Relaxed point defects in Ba2ZnN2 (I4/mmm)

Each is one defect in a periodic cell, named by the atoms that it adds and removes. Nearby atoms may have rearranged, and its site needn't be the most stable one. Unless it was free, the lattice is the bulk crystal's, which may come from another functional.

O in place of one N atom (Ba24N23OZn12, charge +1), relaxed in r2SCAN+rVV10:
60
Lattice="8.294 -8.294 0 10.3675 2.0735 -6.4358 10.3675 2.0735 6.4358" pbc="T T T"
Zn 14.514 -2.072 -6.415
Zn 10.367 2.074 -6.361
N 14.508 -2.079 -4.592
O 10.363 2.066 -4.553
Ba 16.554 -4.115 -4.45
Ba 12.472 -0.031 -4.45
Ba 10.389 -6.196 -1.989
Ba 14.513 -6.22 -1.99
Ba 18.663 -6.218 -1.959
Ba 6.223 -2.07 -1.966
Ba 10.365 -2.074 -1.99
Ba 14.516 -2.072 -1.95
Ba 18.666 -2.07 -1.988
Ba 22.808 -2.072 -1.968
Ba 14.516 2.079 -1.989
Ba 18.642 2.055 -1.99
N 16.614 -4.154 -1.837
N 20.727 -4.154 -1.825
N 8.302 -4.142 -1.839
N 12.448 -4.141 -1.813
N 24.898 -4.137 -1.844
N 4.15 0.009 -1.84
N 8.318 0.024 -1.829
N 12.435 0.024 -1.836
N 16.597 0.011 -1.812
N 20.746 0.017 -1.842
Zn 8.29 -4.172 -0.02
Zn 12.438 -4.151 0.004
Zn 16.603 -4.16 -0.016
Zn 20.722 -4.159 -0.006
Zn 24.909 -4.141 -0.025
Zn 4.121 -0.002 -0.022
Zn 8.307 0.013 -0.009
Zn 12.428 0.015 -0.016
Zn 16.592 0.007 0.005
Zn 20.741 0.028 -0.023
N 8.274 -4.207 1.797
N 12.416 -4.172 1.825
N 16.588 -4.161 1.801
N 20.716 -4.163 1.812
N 24.926 -4.141 1.793
N 4.088 -0.019 1.796
N 8.295 -0.001 1.808
N 12.425 0.002 1.801
N 16.599 0.014 1.826
N 20.739 0.046 1.794
Ba 10.396 -6.191 1.993
Ba 14.511 -6.222 1.959
Ba 6.221 -2.072 1.979
Ba 10.367 -2.078 1.961
Ba 14.516 -2.073 1.986
Ba 18.664 -2.069 1.962
Ba 22.806 -2.076 1.982
Ba 18.632 2.043 1.989
Ba 10.368 2.073 2.034
Ba 14.519 2.076 1.96
Ba 16.569 -4.123 4.439
Ba 12.463 -0.018 4.439
N 14.52 -2.067 4.64
N 18.666 -6.215 4.74
